Relaxed structures: amorphous B41Mg24Si21P14 oxide

A learned potential made each cell by melting and quenching, and DFT then relaxed it at 0 K.

A cell of the glass, with its volume free (B15Mg9O60P5Si8), relaxed in r2SCAN+rVV10:
97
Lattice="10.4686 0 0 0 10.4686 0 0 0 10.4686" pbc="T T T"
O 2.023 6.211 0.019
O 1.286 9.403 0.016
O 3.576 4.39 0.095
P 9.047 8.81 0.171
O 9.262 10.357 0.181
B 1.952 0.19 0.299
O 6.363 0.717 0.472
O 7.832 4.689 0.493
B 2.556 5.101 0.673
O 1.09 1.021 1.023
Si 9.963 1.223 0.957
Si 4.788 7.638 1.218
O 9.539 8.169 1.408
O 4.833 9.228 1.394
Si 5.733 0.016 1.791
Mg 8.823 3.735 1.88
O 2.087 4.704 1.865
O 3.342 7.28 1.92
O 9.253 1.849 2.205
O 10.195 5.177 2.238
O 6.037 7.094 2.163
O 4.751 1.072 2.523
B 0.908 4.674 2.597
O 6.964 9.924 2.709
Mg 9.462 7.034 2.945
B 6.469 6.174 2.999
O 7.819 5.911 3.204
B 2.959 7.15 3.202
O 2.821 2.075 3.497
B 4.052 1.465 3.587
O 1.676 7.43 3.622
O 8.102 3.687 3.814
O 1.064 4.012 3.809
O 5.759 5.321 3.81
B 7.019 9.116 3.805
B 4.423 5.44 4.123
O 3.867 6.674 4.116
O 8.106 8.446 4.22
O 6.616 1.96 4.327
B 7.857 4.946 4.254
Si 2.451 3.395 4.391
O 3.774 4.299 4.369
B 7.848 2.466 4.546
O 5.773 8.999 4.562
O 4.456 1.268 4.915
O 10.095 6.59 4.901
Si 1.212 7.139 5.184
B 5.797 1.596 5.411
O 8.705 2.004 5.445
O 7.949 5.381 5.55
O 1.019 0.681 5.932
O 2.118 3.012 5.934
O 0.923 8.549 5.895
Mg 0.054 2.424 5.969
O 2.005 6.054 5.964
Si 9.449 5.651 6.131
P 5.625 9.343 6.087
O 6.37 0.276 6.154
Mg 2.912 1.123 6.193
Mg 8.349 8.254 6.158
O 10.259 4.352 6.429
O 5.806 2.581 6.461
O 4.195 9.428 6.525
Si 0.383 9.874 6.643
O 9.245 9.842 6.809
O 6.498 8.356 6.894
Mg 8.065 1.007 7.078
Mg 1.64 4.58 7.14
O 9.317 6.81 7.337
O 3.891 1.329 7.827
O 9.691 1.92 7.873
Si 5.181 2.266 7.93
O 1.119 9.839 8.141
O 3.152 5.402 8.433
O 0.946 6.52 8.351
O 4.799 3.692 8.635
B 10.023 6.849 8.639
O 6.446 1.508 8.715
O 8.666 3.985 8.695
Mg 3.702 9.92 8.673
O 0.791 3.679 8.783
O 7.076 5.918 8.822
O 2.934 7.957 8.759
P 9.923 3.014 8.891
P 2.343 6.646 9.033
Mg 6.231 7.793 9.003
O 5.62 9.767 9.111
B 3.92 4.475 9.254
O 10.063 8.349 9.302
B 0.77 9.216 9.285
B 6.122 0.429 9.619
P 8.127 5.219 9.597
O 9.443 6.089 9.672
O 7.724 8.448 10.11
O 4.923 7.05 10.243
O 3.124 0.422 10.279
O 9.695 2.468 10.318

A cell of the glass, with its volume free (B16Mg9O64P6Si8), relaxed in r2SCAN+rVV10:
103
Lattice="10.6853 0 0 0 10.6853 0 0 0 10.6853" pbc="T T T"
P 6.648 4.917 0
O 5.542 6.015 0.178
O 8.829 2.633 0.42
O 6.109 3.592 0.426
P 9.904 9.266 0.405
O 9.981 5.839 0.642
B 5.009 2.591 0.689
B 0.578 6.339 0.942
O 8.466 9.615 0.879
O 3.616 7.597 0.986
O 7.728 5.251 1.068
O 1.806 0.77 1.181
B 8.79 6.114 1.226
Si 5.121 7.124 1.309
O 6.19 8.343 1.271
O 5.486 1.484 1.446
O 3.965 3.335 1.465
O 0.111 8.794 1.496
Si 7.648 8.602 1.897
Si 8.866 2.517 2.036
O 8.542 7.248 1.957
O 1.025 6.335 2.202
O 9.779 1.197 2.356
B 6.246 1.489 2.543
O 7.402 2.21 2.646
O 1.754 3.599 2.564
Si 2.207 0.415 2.74
P 3.172 3.173 2.789
O 9.472 3.78 2.8
O 5.235 6.467 2.775
Mg 1.719 8.047 2.865
O 2.741 9.647 2.898
O 3.205 1.644 3.177
Mg 0.44 4.806 3.293
O 7.639 9.312 3.334
O 5.799 0.739 3.642
B 10.307 1.186 3.613
O 0.898 0.637 3.771
O 3.825 3.883 3.971
B 4.601 6.54 3.97
O 3.337 7.069 4.036
O 9.825 5.694 4.575
O 7.49 6.068 4.574
O 9.741 1.693 4.738
Mg 9.161 3.665 4.74
B 8.78 6.49 4.684
B 5.687 1.188 4.893
O 1.373 7.887 4.856
Si 7.656 8.909 4.902
O 5.171 6.055 5.133
O 8.964 7.876 5.079
O 6.41 2.336 5.217
O 0.589 3.741 5.229
B 2.637 7.53 5.189
O 6.347 8.09 5.33
B 6.501 6.615 5.488
Mg 0.713 1.073 5.8
Mg 3.985 4.575 5.772
O 4.945 0.572 5.856
O 7.904 10.183 5.871
Mg 10.655 8.335 6.03
O 2.512 0.657 6.211
O 7.96 3.807 6.343
O 10.272 10.183 6.302
O 3.143 7.492 6.432
P 6.614 3.1 6.552
B 9.02 10.598 6.572
P 0.846 4.151 6.655
O 2.205 4.876 6.79
P 3.808 0.564 6.946
O 5.433 3.929 6.878
O 6.935 6.331 6.869
O 0.934 2.72 7.402
O 10.473 4.948 7.38
O 8.898 0.741 7.681
O 6.894 2.048 7.671
Mg 4.538 8.229 7.733
O 3.988 1.884 7.774
Mg 8.477 5.103 7.783
Mg 1.944 6.671 7.795
B 7.213 7.32 7.83
O 4.021 10.063 7.807
O 0.244 7.733 7.919
B 8.211 1.822 8.071
O 8.649 7.151 8.131
O 6.389 8.174 8.338
B 9.796 7.735 8.651
O 8.852 2.794 8.788
Si 1.377 2.556 9.009
O 3.329 7.294 9.015
B 3.856 2.433 9.066
O 1.67 0.984 9.216
O 2.773 3.321 9.222
O 7.236 5 9.321
O 9.669 8.249 9.943
B 9.539 2.813 9.992
O 0.201 3.077 9.976
O 4.64 2.103 10.063
O 2.163 9.296 10.288
Si 2.644 7.747 10.372
O 10.476 10.529 10.414
Si 1.455 0.026 10.501
O 1.341 6.76 10.546

A cell of the glass, with its volume free (B15Mg9O60P5Si8), relaxed in r2SCAN+rVV10:
97
Lattice="10.7855 0 0 0 10.7855 0 0 0 10.7855" pbc="T T T"
O 3.46 4.397 0.093
O 10.416 7.215 0.086
O 6.065 9.816 0.059
O 8.607 4.445 0.243
O 8.545 10.415 0.253
O 3.368 7.806 0.449
O 1.787 2.497 0.487
O 3.017 10.669 0.571
O 6.372 6.979 0.702
B 9.722 3.907 0.947
P 2.944 3.353 1.011
O 0.019 4.739 1.039
Mg 6.745 5.064 1.033
P 7.278 10.074 0.993
Mg 7.937 1.941 1.257
B 2.308 7.767 1.315
O 4.123 2.391 1.423
Si 0.114 6.318 1.357
O 9.696 2.704 1.54
O 1.692 6.589 1.593
B 7.177 7.449 1.662
O 1.741 8.9 1.848
P 2.228 10.409 1.822
O 6.941 0.419 1.948
O 6.636 3.276 1.911
O 7.534 8.764 1.854
O 1.041 0.478 2.063
O 2.302 3.822 2.383
O 7.65 6.437 2.511
Si 5.281 2.816 2.593
O 10.008 6.699 2.642
Mg 0.434 2.242 2.824
B 8.864 6.154 3.149
O 3.202 10.435 3.055
O 4.627 4.115 3.293
O 5.231 1.644 3.65
Si 3.099 4.314 3.772
O 10.709 3.802 3.897
O 4.159 8.089 3.927
O 8.816 5.286 4.168
O 3.023 5.841 4.221
B 5.977 0.681 4.273
Si 3.997 9.672 4.261
O 5.517 10.2 4.286
O 1.307 1.442 4.51
B 9.733 4.286 4.621
O 5.636 6.056 4.905
Si 4.193 6.781 4.86
O 7.056 1.073 5.028
O 2.643 3.404 5.004
B 1.888 2.315 5.324
O 3.215 9.861 5.66
B 6.561 5.634 5.814
Mg 1.481 10.747 5.827
O 9.427 3.846 5.908
O 6.814 4.324 6.063
B 6.761 1.447 6.317
O 3.811 7.086 6.414
O 7.329 6.533 6.542
O 0.089 9.619 6.468
O 8.619 8.555 6.614
O 6.079 8.731 6.607
O 1.891 1.91 6.694
O 5.512 1.195 6.805
Si 8.123 3.661 6.815
O 7.713 2.111 7.035
B 3.304 6 7.231
P 7.229 7.962 7.157
O 1.928 6.086 7.261
Mg 4.23 9.013 7.264
P 9.743 9.352 7.41
O 0.991 3.933 7.518
B 1.699 2.808 7.729
O 4.049 5.085 7.802
B 1.037 5.253 7.857
O 9.112 10.539 8.035
B 4.961 1.031 8.078
O 8.395 4.202 8.318
O 4.399 10.609 8.387
O 10.194 8.349 8.513
O 7.272 7.859 8.651
O 0.172 5.8 8.763
O 2.219 2.532 8.969
O 4.128 7.995 9.024
O 4.978 1.955 9.088
Mg 4.589 3.895 9.21
Si 0.27 7.302 9.387
O 1.78 7.865 9.457
Mg 9.235 0.802 9.614
Si 7.763 3.731 9.734
O 0.176 1.573 9.753
B 3.098 7.875 9.87
Mg 5.853 8.026 9.948
B 1.316 2.143 9.961
O 6.318 4.392 9.994
O 7.919 2.169 10.067
Mg 4.556 0.321 10.299

A cell of the glass, with its volume free (B15Mg9O60P5Si8), relaxed in r2SCAN+rVV10:
97
Lattice="10.6239 0 0 0 10.6239 0 0 0 10.6239" pbc="T T T"
O 3.468 5.033 0.148
Si 8.411 9.552 0.057
O 4.437 2.799 0.272
O 7.119 10.502 0.445
B 4.491 8.435 0.564
B 4.331 5.898 0.716
O 1.226 1.308 0.753
O 3.969 7.201 0.786
O 1.454 9.066 0.887
O 7.688 4.182 1.076
O 5.479 5.434 1.287
O 9.064 8.841 1.307
O 4.028 9.488 1.308
O 7.766 6.887 1.42
O 10.53 4.62 1.515
B 6.659 0.279 1.684
O 6.173 1.558 1.684
Si 7.006 5.555 1.728
Si 2.514 9.321 1.989
P 1.594 1.489 2.239
B 8.79 7.692 2.166
Mg 4.436 2.375 2.273
O 10.004 6.908 2.401
O 2.531 2.627 2.488
O 2.31 0.196 2.723
Mg 7.256 2.894 2.748
P 10.571 5.516 2.728
O 6.694 10.158 2.777
O 0.269 1.62 2.991
O 1.493 5.814 2.975
O 2.531 8.305 3.238
O 7.071 4.955 3.266
O 5.588 7.833 3.379
O 8.245 8.106 3.454
Si 6.837 8.827 3.678
Si 2.444 6.818 3.808
O 5.46 2.75 3.888
O 8.555 2.235 3.95
O 9.989 4.909 3.992
O 3.922 6.206 3.999
Si 9.831 1.317 4.219
B 5.033 7.033 4.418
O 9.732 10.37 4.411
B 6.617 5.121 4.568
O 0.163 8.333 4.947
B 5.913 2.933 5.125
O 6.021 6.176 5.079
B 9.719 9.223 5.246
O 6.605 9.423 5.173
Mg 9.126 3.804 5.44
O 6.842 3.967 5.355
O 1.891 6.809 5.382
O 10.448 2.058 5.564
O 4.499 7.941 5.606
B 0.706 7.442 5.787
O 5.572 2.161 6.231
Si 5.478 9.074 6.238
O 8.944 9.056 6.281
O 4.661 10.49 6.565
B 0.309 1.34 6.677
Mg 3.469 6.642 6.744
O 1.694 1.472 6.805
O 8.712 5.286 6.967
O 0.272 7.115 7.042
P 5.05 1.187 7.287
O 10.177 0.636 7.499
O 8.608 2.927 7.508
O 4.609 5.439 7.619
O 6.021 8.587 7.652
O 3.739 1.751 7.872
B 2.386 1.39 7.953
P 8.174 4.312 7.96
Mg 9.447 9.446 8.022
O 6.617 4.292 8.128
O 2.498 7.524 8.131
B 5.758 5.426 8.221
O 6.013 0.993 8.409
P 1.031 7.335 8.432
Mg 9.236 1.678 8.939
O 0.413 8.667 8.884
O 6.3 6.407 9.077
Si 6.382 8.01 9.099
O 1.872 1.064 9.178
O 0.685 6.173 9.302
O 7.89 8.575 9.433
O 8.65 4.596 9.492
O 0.073 2.662 9.707
O 9.436 10.51 9.88
B 1.311 2.165 10.075
O 7.814 2.456 10.13
Mg 0.799 10.14 10.142
O 2.174 3.31 10.192
O 5.401 8.658 10.201
Mg 6.015 1.719 10.254
Mg 0.444 4.555 10.27
B 8.055 3.72 10.441
B 3.43 3.659 10.613

A cell of the glass, with its volume free (B16Mg9O62P6Si7), relaxed in r2SCAN+rVV10:
100
Lattice="10.8217 0 0 0 10.8217 0 0 0 10.8217" pbc="T T T"
O 5.684 2.02 0.492
O 4.994 6.386 0.452
O 0.35 8.722 0.622
B 4.345 2.409 0.924
P 1.731 8.213 0.906
Mg 7.354 0.74 1.096
O 7.555 6.145 1.077
O 1.839 6.764 1.34
O 7.937 9.514 1.261
Mg 3.415 5.511 1.391
O 1.861 3.211 1.509
Mg 3.921 10.531 1.471
Si 6.129 6.645 1.647
B 6.662 9.348 1.643
O 4.171 3.656 1.679
O 2.619 9.151 1.689
O 5.827 10.427 1.689
O 3.669 1.556 1.974
Mg 0.256 4.274 2.01
O 6.106 8.159 2.069
B 3.104 2.853 2.359
O 7.731 2.016 2.488
O 9.314 3.981 2.724
O 5.648 5.716 2.828
P 8.446 2.955 3.379
O 3.417 5.488 3.527
O 2.828 3.138 3.736
O 1.097 4.887 3.76
B 4.762 5.845 3.913
B 2.549 4.516 4.122
O 7.337 3.772 4.24
O 9.312 2.167 4.411
O 4.72 7.278 4.391
O 8.312 10.505 4.466
B 0.626 5.81 4.679
O 1.125 7.081 4.717
O 6.787 8.712 4.748
B 7.069 10.069 4.675
O 6.032 0.142 4.889
O 5.317 5.082 5.043
O 3.578 0.578 5.304
Si 8.986 0.869 5.4
P 6.272 3.952 5.378
P 5.532 8.036 5.408
Mg 3.322 2.479 5.649
O 5.441 2.707 5.633
O 2.644 4.425 5.625
O 10.565 5.424 5.659
B 1.907 7.548 5.733
O 4.589 9.22 5.804
O 10.382 0.228 5.922
P 4.807 10.788 5.853
O 1.844 8.856 6.089
O 2.697 6.689 6.454
O 8.086 1.331 6.588
B 2.688 5.342 6.644
O 5.954 7.313 6.615
O 6.999 4.283 6.678
O 1.013 2.056 7.013
O 5.222 0.377 7.25
Si 10.277 5.807 7.2
Si 0.268 0.635 7.311
Mg 6.519 2.03 7.252
B 2.151 9.394 7.295
O 8.825 6.568 7.485
Mg 6.955 6.045 7.554
O 3.243 2.27 7.68
O 1.471 10.445 7.778
O 2.6 4.861 7.92
O 0.129 7.163 7.873
B 1.946 2.376 8.006
O 3.244 8.922 8.039
O 10.54 4.492 8.079
B 9.639 7.582 8.28
O 10.13 0.614 8.591
Mg 4.255 1.272 9.029
O 5.951 2.359 9.016
O 4.346 5.996 8.955
B 3.234 5.251 9.075
O 9.192 8.441 9.115
O 1.405 2.595 9.258
B 9.388 1.268 9.546
O 9.262 2.648 9.495
O 6.609 6.334 9.471
P 3.654 8.937 9.533
Si 10.071 4.027 9.57
O 4.981 8.178 9.665
B 5.195 6.7 9.85
O 8.997 5.203 9.946
O 3.84 10.35 10.064
O 2.501 8.168 10.222
B 6.16 2.812 10.255
O 2.761 4.808 10.293
O 8.8 0.563 10.523
O 3.465 2.386 10.549
Si 7.511 5.38 10.484
Si 2.011 3.322 10.626
O 6.786 3.964 10.601
O 0.34 4.083 10.785
Mg 9.397 9.405 10.787

A cell of the glass, with its volume free (B15Mg9O60P5Si8), relaxed in r2SCAN+rVV10:
97
Lattice="10.6291 0 0 0 10.6291 0 0 0 10.6291" pbc="T T T"
B 6.099 0.148 0.199
B 9.761 9.901 0.231
O 5.147 1.265 0.298
Si 10.097 6.421 0.274
B 1.833 5.286 0.366
O 8.572 5.897 0.541
P 3.515 9.03 0.52
O 9 3.481 0.616
P 7.849 4.519 0.6
O 0.478 9.913 0.597
O 0.509 5.258 0.697
O 4.63 8.056 0.728
B 0.87 8.664 0.927
B 4.214 4.898 0.95
O 2.187 8.277 0.996
O 10.491 7.737 1.123
O 8.835 10.044 1.174
O 0.165 2.198 1.253
O 4.893 3.632 1.267
O 2.798 5.049 1.322
O 2.78 1.993 1.504
B 9.529 2.604 1.535
O 3.619 10.214 1.545
O 6.348 10.403 1.533
Si 4.168 1.153 1.662
O 7.113 4.498 1.938
O 4.957 5.665 2.037
Si 7.654 9.749 2.224
Si 1.397 2.173 2.297
B 5.676 4.37 2.292
Mg 5.571 7.516 2.271
O 8.767 2.207 2.571
O 7.334 8.222 2.604
O 4.793 1.449 3.145
O 1.295 3.578 3.14
Mg 3.023 6.017 3.151
O 9.371 6.203 3.327
O 1.216 6.633 3.348
O 1.168 1.001 3.395
B 10.604 6.464 3.395
O 4.045 7.711 3.524
O 5.527 3.938 3.618
O 8.084 10.511 3.584
Si 8.412 1.419 3.949
Si 5.531 2.45 4.221
Mg 8.264 7.532 4.207
O 7.05 2.012 4.566
Si 1.486 4.026 4.69
O 2.775 4.951 4.847
P 3.97 8.489 4.839
O 2.83 9.494 4.844
Si 0.658 1.239 4.916
O 9.688 1.56 4.936
O 9.635 8.441 5.07
O 5.373 9.152 5.064
O 0.128 4.74 5.286
O 1.48 2.576 5.501
O 6.841 7.299 5.546
O 4.741 2.5 5.668
O 1.021 0.087 5.906
O 3.825 7.545 6.017
B 6.135 8.355 6.038
B 10.365 8.635 6.132
B 1.913 9.575 6.075
O 1.099 8.422 6.249
O 8.48 4.498 6.373
Mg 3.567 5.726 6.545
P 9.943 4.691 6.636
O 5.431 4.757 6.603
Mg 7.09 5.807 6.855
P 4.777 3.403 6.965
O 10.112 6.152 7.184
O 2.785 9.863 7.236
O 3.321 3.83 7.299
O 6.012 8.697 7.341
O 9.672 9.094 7.354
Mg 1.691 2.775 7.575
O 10.627 3.728 7.569
Mg 4.073 8.547 8
O 5.417 2.68 8.099
B 2.06 0.03 8.172
O 8.066 6.931 8.239
B 9.382 6.682 8.27
O 3.844 6.588 8.352
O 2.325 1.282 8.46
B 10.294 9.61 8.458
Mg 7.532 8.96 8.586
O 0.883 10.056 8.644
B 3.525 5.83 9.391
O 10.176 6.889 9.375
O 9.373 9.669 9.549
O 2.184 5.615 9.722
O 3.423 9.441 9.72
O 6.578 10.237 9.751
Mg 5.413 3.122 9.976
O 7.028 4.245 10.027
O 4.446 5.153 10.183
